Relaxed structures from a DFT study of Ta(NtBu)(NEt2)3 adsorbed on bare TiN(100)

They can include metastable forms and reference structures, such as a clean host or a free molecule. Learned potentials proposed many of the starting structures, and made any amorphous part.

A slab (C16H39N84TaTi80), relaxed in r2SCAN+rVV10 with the first 80 atoms held:
220
Lattice="13.3585 0 0 0 13.3585 0 0 0 30" pbc="T T F"
N 0 0 5
N 6.679 0 5
Ti 4.676 0.668 5
Ti 11.355 0.668 5
N 2.672 1.336 5
N 9.351 1.336 5
Ti 0.668 2.004 5
Ti 7.347 2.004 5
N 5.343 2.672 5
N 12.023 2.672 5
Ti 3.34 3.34 5
Ti 10.019 3.34 5
N 1.336 4.008 5
N 8.015 4.008 5
Ti 6.011 4.676 5
Ti 12.691 4.676 5
N 4.008 5.343 5
N 10.687 5.343 5
Ti 2.004 6.011 5
Ti 8.683 6.011 5
N 0 6.679 5
N 6.679 6.679 5
Ti 4.676 7.347 5
Ti 11.355 7.347 5
N 2.672 8.015 5
N 9.351 8.015 5
Ti 0.668 8.683 5
Ti 7.347 8.683 5
N 5.343 9.351 5
N 12.023 9.351 5
Ti 3.34 10.019 5
Ti 10.019 10.019 5
N 1.336 10.687 5
N 8.015 10.687 5
Ti 6.011 11.355 5
Ti 12.691 11.355 5
N 4.008 12.023 5
N 10.687 12.023 5
Ti 2.004 12.691 5
Ti 8.683 12.691 5
Ti 0 0 7.112
Ti 6.679 0 7.112
N 4.676 0.668 7.112
N 11.355 0.668 7.112
Ti 2.672 1.336 7.112
Ti 9.351 1.336 7.112
N 0.668 2.004 7.112
N 7.347 2.004 7.112
Ti 5.343 2.672 7.112
Ti 12.023 2.672 7.112
N 3.34 3.34 7.112
N 10.019 3.34 7.112
Ti 1.336 4.008 7.112
Ti 8.015 4.008 7.112
N 6.011 4.676 7.112
N 12.691 4.676 7.112
Ti 4.008 5.343 7.112
Ti 10.687 5.343 7.112
N 2.004 6.011 7.112
N 8.683 6.011 7.112
Ti 0 6.679 7.112
Ti 6.679 6.679 7.112
N 4.676 7.347 7.112
N 11.355 7.347 7.112
Ti 2.672 8.015 7.112
Ti 9.351 8.015 7.112
N 0.668 8.683 7.112
N 7.347 8.683 7.112
Ti 5.343 9.351 7.112
Ti 12.023 9.351 7.112
N 3.34 10.019 7.112
N 10.019 10.019 7.112
Ti 1.336 10.687 7.112
Ti 8.015 10.687 7.112
N 6.011 11.355 7.112
N 12.691 11.355 7.112
Ti 4.008 12.023 7.112
Ti 10.687 12.023 7.112
N 2.004 12.691 7.112
N 8.683 12.691 7.112
N 6.685 -0.001 9.237
Ti 4.672 0.667 9.216
N 2.669 1.332 9.232
N 9.358 1.331 9.245
Ti 0.652 1.981 9.23
Ti 7.345 2.005 9.217
N 5.344 2.671 9.236
N 12.021 2.664 9.226
Ti 3.345 3.345 9.216
Ti 10.027 3.333 9.223
N 1.337 4.006 9.228
N 8.016 4.004 9.238
Ti 6.01 4.676 9.218
Ti 12.687 4.668 9.215
N 4.008 5.346 9.235
N 10.684 5.342 9.234
Ti 2.007 6.021 9.21
Ti 8.677 6.005 9.215
N 0.001 6.683 9.229
N 6.679 6.679 9.236
Ti 4.68 7.347 9.218
Ti 11.353 7.347 9.215
N 2.672 8.021 9.228
N 9.352 8.016 9.23
Ti 0.67 8.714 9.213
Ti 7.35 8.682 9.218
N 5.34 9.353 9.236
N 12.025 9.362 9.242
Ti 3.317 10.031 9.233
Ti 10.03 10.039 9.215
N 8.017 10.686 9.229
Ti 6.013 11.355 9.214
N 4 12.025 9.241
Ti 8.709 12.683 9.236
N -0.001 0 9.264
Ti 11.372 0.641 9.264
N 1.326 10.692 9.274
N 10.697 12.02 9.283
Ti 1.971 12.673 9.254
Ti 12.699 11.382 9.387
Ti 6.673 0.005 11.223
Ti 9.348 1.332 11.23
Ti 2.696 1.35 11.216
Ti 5.346 2.675 11.228
Ti 12.014 2.709 11.24
Ti 1.347 4.02 11.206
Ti 8.013 4.007 11.229
Ti 4.009 5.345 11.228
Ti 10.683 5.355 11.223
Ti 0.004 6.663 11.209
Ti 6.677 6.681 11.23
Ti 2.677 8 11.213
Ti 9.338 8.005 11.214
Ti 5.348 9.348 11.223
Ti 12.011 9.307 11.234
Ti 7.995 10.681 11.219
Ti 4.02 12.027 11.227
N 0.691 2.048 11.325
N 0.67 8.661 11.3
N 10.001 9.993 11.309
Ti 0.001 0.078 11.393
N 4.681 0.672 11.391
N 11.336 0.687 11.404
N 7.348 2.004 11.39
N 3.345 3.346 11.384
N 10.006 3.348 11.376
N 6.013 4.676 11.388
N 12.693 4.686 11.379
N 2.006 6.015 11.386
N 8.679 6.01 11.386
N 4.676 7.347 11.389
N 11.353 7.347 11.397
N 7.344 8.679 11.393
N 3.351 10.012 11.365
Ti 1.349 10.653 11.413
N 6.008 11.354 11.387
Ti 10.666 11.967 11.415
N 2.03 12.701 11.385
N 8.673 12.691 11.376
N 12.697 11.349 11.587
H 11.199 2.572 13.359
H 2.19 0.307 13.489
H 12.944 2.995 13.458
H 0.036 8.558 13.549
H 7.93 11.877 13.455
H 9.816 9.502 13.588
H 3.829 9.552 13.613
N 0.107 0.352 13.653
H 1.723 2.787 13.681
H 1.733 8.303 13.775
H 11.541 9.44 13.76
N 1.138 10.326 13.76
N 10.76 11.39 13.79
Ta 12.869 11.721 13.944
C 12.107 2.523 13.973
H 2.644 11.752 14.027
C 0.889 8.917 14.128
C 10.642 9.96 14.147
C 1.451 0.675 14.206
H 9.793 13.205 14.174
H 11.491 0.519 14.329
C 12.42 1.087 14.399
C 2.322 10.83 14.515
C 8.329 11.698 14.455
C 1.759 2.129 14.55
C 3.53 9.9 14.601
C 9.774 12.18 14.557
H 8.202 10.644 14.7
H 11.895 3.149 14.844
H 2.778 2.167 14.944
H 4.364 10.462 15.029
H 1.597 0.093 15.12
H 3.356 9.033 15.238
H 7.711 12.273 15.15
H 1.097 2.529 15.319
H 12.69 1.071 15.457
H 2.014 11.101 15.534
C 0.646 8.606 15.594
C 10.51 9.61 15.627
H 10.068 12.228 15.61
H 0.473 7.531 15.698
H 10.633 8.532 15.746
N 12.943 11.861 15.754
H 13.133 9.134 15.969
H 9.532 9.875 16.026
H 1.491 8.868 16.23
H 11.269 10.118 16.218
H 0.57 0.754 17.038
H 11.385 0.235 17.106
C 13 12.13 17.174
H 1.723 12.778 17.178
C 0.75 13.146 17.509
H 10.863 11.967 17.57
H 0.921 10.457 17.721
C 11.662 12.703 17.673
H 12.554 10.093 17.85
C 13.308 10.867 17.995
H 0.796 13.302 18.589
H 11.735 12.976 18.729
H 13.33 11.116 19.059

The free adsorbate (C16H39N4Ta), relaxed in r2SCAN+rVV10:
60
C16H39N4Ta
Ta 0.094 -0.091 0.058
C 1.379 1.073 3.525
C 0.304 0.013 3.25
C 0.698 -1.309 3.921
C -1.041 0.489 3.812
N 0.189 -0.192 1.836
H 2.338 0.747 3.119
H 1.494 1.247 4.598
H 1.107 2.014 3.044
H 0.789 -1.187 5.003
H 1.655 -1.659 3.53
H -0.054 -2.073 3.716
H -1.82 -0.247 3.602
H -1.329 1.435 3.35
H -0.983 0.635 4.893
C 1.238 -3.026 -2.43
C 1.405 -1.545 -2.111
N 1.528 -1.241 -0.687
C 2.621 -1.915 0.002
C 3.998 -1.544 -0.535
H 0.421 -3.453 -1.845
H 2.146 -3.588 -2.207
H 1.017 -3.163 -3.49
H 0.53 -1.002 -2.497
H 2.263 -1.141 -2.667
H 2.492 -3.005 -0.047
H 2.55 -1.641 1.055
H 4.137 -1.869 -1.567
H 4.776 -2.017 0.066
H 4.144 -0.462 -0.497
C -3.717 -0.002 0.965
C -2.806 -1.119 0.465
N -1.762 -0.647 -0.44
C -2.227 -0.404 -1.804
C -2.459 -1.672 -2.621
H -4.486 -0.397 1.632
H -4.221 0.507 0.142
H -3.131 0.736 1.516
H -3.41 -1.893 -0.027
H -2.321 -1.597 1.318
H -3.151 0.193 -1.788
H -1.489 0.226 -2.317
H -3.217 -2.309 -2.164
H -2.799 -1.423 -3.629
H -1.539 -2.253 -2.7
C -1.296 3.634 -0.842
C -0.368 2.839 0.071
N 0.388 1.783 -0.594
C 1.42 2.247 -1.515
C 1.004 2.25 -2.985
H -0.736 4.206 -1.582
H -1.888 4.342 -0.257
H -1.978 2.964 -1.369
H -0.969 2.376 0.863
H 0.325 3.529 0.578
H 1.733 3.258 -1.22
H 2.305 1.61 -1.41
H 1.819 2.617 -3.615
H 0.76 1.238 -3.315
H 0.129 2.875 -3.157

A slab (C16H39N84TaTi80), relaxed in rev-vdW-DF2 with the first 80 atoms held:
220
Lattice="13.3772 0 0 0 13.3772 0 0 0 30.042" pbc="T T F"
N 0 0 5.007
N 6.688 0 5.007
Ti 4.683 0.669 5.007
Ti 11.371 0.669 5.007
N 2.676 1.338 5.007
N 9.364 1.338 5.007
Ti 0.669 2.007 5.007
Ti 7.357 2.007 5.007
N 5.351 2.676 5.007
N 12.04 2.676 5.007
Ti 3.345 3.345 5.007
Ti 10.033 3.345 5.007
N 1.338 4.014 5.007
N 8.026 4.014 5.007
Ti 6.019 4.683 5.007
Ti 12.709 4.683 5.007
N 4.014 5.351 5.007
N 10.702 5.351 5.007
Ti 2.007 6.019 5.007
Ti 8.695 6.019 5.007
N 0 6.688 5.007
N 6.688 6.688 5.007
Ti 4.683 7.357 5.007
Ti 11.371 7.357 5.007
N 2.676 8.026 5.007
N 9.364 8.026 5.007
Ti 0.669 8.695 5.007
Ti 7.357 8.695 5.007
N 5.351 9.364 5.007
N 12.04 9.364 5.007
Ti 3.345 10.033 5.007
Ti 10.033 10.033 5.007
N 1.338 10.702 5.007
N 8.026 10.702 5.007
Ti 6.019 11.371 5.007
Ti 12.709 11.371 5.007
N 4.014 12.04 5.007
N 10.702 12.04 5.007
Ti 2.007 12.709 5.007
Ti 8.695 12.709 5.007
Ti 0 0 7.122
Ti 6.688 0 7.122
N 4.683 0.669 7.122
N 11.371 0.669 7.122
Ti 2.676 1.338 7.122
Ti 9.364 1.338 7.122
N 0.669 2.007 7.122
N 7.357 2.007 7.122
Ti 5.351 2.676 7.122
Ti 12.04 2.676 7.122
N 3.345 3.345 7.122
N 10.033 3.345 7.122
Ti 1.338 4.014 7.122
Ti 8.026 4.014 7.122
N 6.019 4.683 7.122
N 12.709 4.683 7.122
Ti 4.014 5.351 7.122
Ti 10.702 5.351 7.122
N 2.007 6.019 7.122
N 8.695 6.019 7.122
Ti 0 6.688 7.122
Ti 6.688 6.688 7.122
N 4.683 7.357 7.122
N 11.371 7.357 7.122
Ti 2.676 8.026 7.122
Ti 9.364 8.026 7.122
N 0.669 8.695 7.122
N 7.357 8.695 7.122
Ti 5.351 9.364 7.122
Ti 12.04 9.364 7.122
N 3.345 10.033 7.122
N 10.033 10.033 7.122
Ti 1.338 10.702 7.122
Ti 8.026 10.702 7.122
N 6.019 11.371 7.122
N 12.709 11.371 7.122
Ti 4.014 12.04 7.122
Ti 10.702 12.04 7.122
N 2.007 12.709 7.122
N 8.695 12.709 7.122
Ti 4.68 0.668 9.226
N 2.673 1.334 9.244
Ti 0.653 1.985 9.241
Ti 7.355 2.007 9.226
N 12.037 2.668 9.238
Ti 3.35 3.35 9.225
Ti 10.04 3.338 9.232
N 1.338 4.011 9.241
Ti 6.018 4.683 9.228
Ti 12.705 4.676 9.224
N 4.014 5.353 9.249
N 10.699 5.35 9.248
Ti 2.01 6.028 9.22
Ti 8.69 6.014 9.224
N 0.001 6.692 9.243
Ti 4.685 7.357 9.227
Ti 11.369 7.358 9.224
N 2.676 8.032 9.242
N 9.365 8.027 9.243
Ti 0.672 8.726 9.227
Ti 7.36 8.694 9.227
N 5.347 9.366 9.248
Ti 3.322 10.045 9.242
Ti 10.045 10.053 9.226
N 8.028 10.701 9.242
Ti 6.022 11.371 9.224
Ti 8.721 12.7 9.247
N -0.001 0 9.277
N 6.695 -0.001 9.251
Ti 11.388 0.641 9.276
N 9.371 1.333 9.258
N 5.351 2.675 9.25
N 8.027 4.01 9.252
N 6.688 6.689 9.251
N 12.043 9.375 9.254
N 1.329 10.707 9.286
N 4.006 12.042 9.254
N 10.713 12.036 9.296
Ti 1.973 12.692 9.267
Ti 12.719 11.398 9.391
Ti 6.685 0.005 11.239
Ti 9.36 1.333 11.245
Ti 2.7 1.351 11.23
Ti 5.353 2.679 11.244
Ti 1.349 4.025 11.222
Ti 8.024 4.013 11.245
Ti 4.015 5.353 11.244
Ti 10.697 5.363 11.238
Ti 0.004 6.673 11.225
Ti 6.687 6.689 11.246
Ti 2.68 8.011 11.229
Ti 9.352 8.016 11.228
Ti 12.03 9.32 11.249
Ti 5.355 9.361 11.236
Ti 8.007 10.696 11.232
Ti 4.027 12.046 11.241
N 0.691 2.051 11.344
Ti 12.029 2.712 11.251
N 0.671 8.674 11.324
N 10.015 10.008 11.322
Ti 13.375 0.08 11.409
N 4.688 0.673 11.405
N 11.352 0.689 11.419
N 7.358 2.006 11.404
N 3.349 3.35 11.399
N 10.02 3.353 11.388
N 6.021 4.683 11.402
N 12.71 4.692 11.392
N 2.008 6.023 11.401
N 8.691 6.018 11.4
N 4.683 7.357 11.403
N 11.368 7.357 11.41
N 7.354 8.691 11.405
N 3.357 10.025 11.379
Ti 1.355 10.675 11.425
N 6.017 11.37 11.4
Ti 10.684 11.982 11.425
N 2.034 12.72 11.407
N 8.686 12.707 11.397
N 12.717 11.364 11.597
H 11.161 2.606 13.393
H 2.182 0.382 13.509
H 12.923 3.011 13.464
H 7.966 11.769 13.479
H 0.133 8.565 13.59
H 9.846 9.461 13.586
H 3.927 9.68 13.622
N 0.088 0.371 13.678
H 1.664 2.861 13.732
H 11.59 9.397 13.712
H 1.855 8.359 13.785
N 1.191 10.369 13.786
N 10.797 11.35 13.828
C 12.085 2.541 13.996
Ta 12.905 11.735 13.969
H 2.663 11.852 14.019
C 10.693 9.905 14.142
C 1.427 0.727 14.235
C 0.991 8.949 14.159
H 11.461 0.519 14.286
H 9.808 13.155 14.259
C 12.392 1.093 14.407
C 2.373 10.92 14.525
C 8.352 11.62 14.499
C 1.708 2.187 14.599
C 3.618 10.032 14.614
C 9.797 12.112 14.614
H 8.218 10.568 14.781
H 11.898 3.171 14.88
H 2.733 2.239 14.998
H 4.439 10.635 15.033
H 1.593 0.134 15.148
H 7.715 12.226 15.164
H 3.481 9.16 15.268
H 1.033 2.568 15.378
H 12.626 1.057 15.482
C 0.787 8.618 15.632
C 10.598 9.501 15.616
H 2.063 11.195 15.551
H 0.661 7.528 15.73
H 10.731 8.41 15.691
H 10.088 12.135 15.678
N 12.977 11.881 15.791
H 13.269 9.107 16.028
H 9.619 9.744 16.05
H 11.372 9.993 16.213
H 1.636 8.913 16.263
H 0.519 0.795 17.081
H 11.363 0.202 17.155
C 13.027 12.152 17.217
H 1.724 12.864 17.216
H 10.886 11.923 17.615
C 0.733 13.203 17.552
C 11.67 12.687 17.72
H 0.986 10.505 17.763
H 12.634 10.093 17.888
C 13.373 10.891 18.038
H 0.778 13.36 18.641
H 11.736 12.959 18.785
H 0.009 11.139 19.11

A slab (C16H39N84TaTi80), relaxed in vdW-DF2 with the first 80 atoms held:
220
Lattice="13.6898 0 0 0 13.6898 0 0 0 30.744" pbc="T T F"
N 0 0 5.124
N 6.845 0 5.124
Ti 4.792 0.685 5.124
Ti 11.637 0.685 5.124
N 2.738 1.369 5.124
N 9.583 1.369 5.124
Ti 0.685 2.054 5.124
Ti 7.529 2.054 5.124
N 5.476 2.738 5.124
N 12.321 2.738 5.124
Ti 3.423 3.423 5.124
Ti 10.268 3.423 5.124
N 1.369 4.107 5.124
N 8.214 4.107 5.124
Ti 6.16 4.792 5.124
Ti 13.006 4.792 5.124
N 4.107 5.476 5.124
N 10.952 5.476 5.124
Ti 2.054 6.16 5.124
Ti 8.898 6.16 5.124
N 0 6.845 5.124
N 6.845 6.845 5.124
Ti 4.792 7.529 5.124
Ti 11.637 7.529 5.124
N 2.738 8.214 5.124
N 9.583 8.214 5.124
Ti 0.685 8.898 5.124
Ti 7.529 8.898 5.124
N 5.476 9.583 5.124
N 12.321 9.583 5.124
Ti 3.423 10.268 5.124
Ti 10.268 10.268 5.124
N 1.369 10.952 5.124
N 8.214 10.952 5.124
Ti 6.16 11.637 5.124
Ti 13.006 11.637 5.124
N 4.107 12.321 5.124
N 10.952 12.321 5.124
Ti 2.054 13.006 5.124
Ti 8.898 13.006 5.124
Ti 0 0 7.288
Ti 6.845 0 7.288
N 4.792 0.685 7.288
N 11.637 0.685 7.288
Ti 2.738 1.369 7.288
Ti 9.583 1.369 7.288
N 0.685 2.054 7.288
N 7.529 2.054 7.288
Ti 5.476 2.738 7.288
Ti 12.321 2.738 7.288
N 3.423 3.423 7.288
N 10.268 3.423 7.288
Ti 1.369 4.107 7.288
Ti 8.214 4.107 7.288
N 6.16 4.792 7.288
N 13.006 4.792 7.288
Ti 4.107 5.476 7.288
Ti 10.952 5.476 7.288
N 2.054 6.16 7.288
N 8.898 6.16 7.288
Ti 0 6.845 7.288
Ti 6.845 6.845 7.288
N 4.792 7.529 7.288
N 11.637 7.529 7.288
Ti 2.738 8.214 7.288
Ti 9.583 8.214 7.288
N 0.685 8.898 7.288
N 7.529 8.898 7.288
Ti 5.476 9.583 7.288
Ti 12.321 9.583 7.288
N 3.423 10.268 7.288
N 10.268 10.268 7.288
Ti 1.369 10.952 7.288
Ti 8.214 10.952 7.288
N 6.16 11.637 7.288
N 13.006 11.637 7.288
Ti 4.107 12.321 7.288
Ti 10.952 12.321 7.288
N 2.054 13.006 7.288
N 8.898 13.006 7.288
Ti 4.784 0.684 9.444
Ti 7.526 2.055 9.446
Ti 3.428 3.424 9.444
Ti 6.161 4.793 9.447
Ti 13.006 4.789 9.438
Ti 2.06 6.17 9.44
Ti 8.894 6.152 9.442
Ti 4.796 7.529 9.444
Ti 11.634 7.529 9.443
Ti 0.682 8.918 9.444
Ti 7.529 8.894 9.442
Ti 6.162 11.636 9.441
N 6.849 -0.001 9.474
Ti 11.659 0.646 9.509
N 2.735 1.366 9.464
N 9.591 1.367 9.482
Ti 0.672 2.021 9.468
N 5.477 2.738 9.477
N 12.32 2.73 9.47
Ti 10.273 3.417 9.45
N 1.371 4.104 9.469
N 8.216 4.104 9.48
N 4.109 5.477 9.478
N 10.951 5.474 9.478
N 0.002 6.846 9.467
N 6.845 6.844 9.479
N 2.739 8.218 9.47
N 9.583 8.216 9.474
N 5.473 9.584 9.48
N 12.321 9.594 9.478
Ti 3.409 10.273 9.463
Ti 10.286 10.295 9.462
N 1.357 10.958 9.505
N 8.215 10.951 9.469
N 4.099 12.321 9.483
N 10.958 12.322 9.515
Ti 2.015 12.999 9.485
Ti 8.932 13 9.466
N 13.687 13.687 9.518
Ti 12.994 11.672 9.602
Ti 6.84 0.003 11.502
Ti 2.767 1.383 11.498
Ti 9.582 1.384 11.511
Ti 5.484 2.742 11.513
Ti 12.318 2.765 11.51
Ti 1.376 4.116 11.491
Ti 8.216 4.11 11.518
Ti 4.108 5.475 11.515
Ti 10.951 5.483 11.512
Ti 0.009 6.829 11.493
Ti 6.844 6.845 11.518
Ti 2.749 8.205 11.503
Ti 9.569 8.203 11.5
Ti 12.312 9.544 11.518
Ti 5.475 9.58 11.514
Ti 8.19 10.935 11.497
Ti 4.117 12.319 11.511
N 0.702 2.086 11.613
N 13.011 4.797 11.645
N 0.692 8.881 11.594
N 10.25 10.245 11.614
Ti 1.357 10.923 11.586
N 2.074 13.013 11.645
N 8.879 13.005 11.626
Ti 0.016 0.054 11.716
N 4.796 0.686 11.655
N 11.624 0.712 11.7
N 7.533 2.053 11.66
N 3.43 3.428 11.652
N 10.265 3.431 11.658
N 6.163 4.792 11.657
N 2.057 6.16 11.656
N 8.897 6.161 11.656
N 4.791 7.528 11.657
N 11.638 7.526 11.655
N 7.526 8.894 11.658
N 3.422 10.263 11.664
N 6.158 11.635 11.658
Ti 10.916 12.293 11.707
N 12.997 11.623 11.886
H 2.504 1.853 13.802
H 12.451 2.855 13.832
H 0.249 8.249 13.941
H 12.422 9.118 13.945
H 8.098 13.142 13.944
H 2.139 12.962 14.048
H 10.443 10 14.106
N 0.229 0.157 14.216
H 10.445 0.486 14.229
H 0.488 3.031 14.206
H 3.039 9.449 14.156
H 8.968 10.917 14.173
N 10.745 12.086 14.214
C 13.343 8.957 14.526
C 13.223 2.683 14.589
N 0.37 10.255 14.624
C 9.978 10.851 14.604
Ta 12.887 11.987 14.601
C 1.659 0.005 14.694
C 2.529 1.277 14.733
C 10.102 13.326 14.826
H 3.566 0.993 14.928
C 8.559 13.384 14.899
C 13.231 1.215 15.059
H 2.247 8.154 15.078
C 2.624 9.179 15.13
H 8.273 0.717 15.163
H 12.19 0.934 15.188
H 12.938 3.314 15.438
H 2.215 1.965 15.522
H 12.309 7.4 15.605
C 1.533 10.185 15.554
H 1.989 11.174 15.602
H 8.147 12.72 15.66
H 1.647 13.297 15.715
C 12.932 8.266 15.848
H 10.481 13.469 15.841
H 3.438 9.194 15.86
H 13.673 1.174 16.059
C 9.842 10.53 16.107
H 9.222 9.635 16.215
H 0.112 7.903 16.399
N 12.846 12.207 16.411
H 12.365 8.926 16.502
H 1.197 9.952 16.574
H 10.811 10.333 16.556
H 9.371 11.334 16.673
H 11.861 0.635 17.839
H 0.732 0.288 17.854
C 12.897 12.389 17.86
H 1.398 12.34 17.968
H 10.784 12.937 18.076
H 13.507 10.327 18.297
C 0.58 12.988 18.288
C 11.764 13.35 18.324
H 11.756 10.58 18.381
C 12.726 11.028 18.598
H 0.626 13.086 19.377
H 11.806 13.501 19.406
H 12.795 11.175 19.679
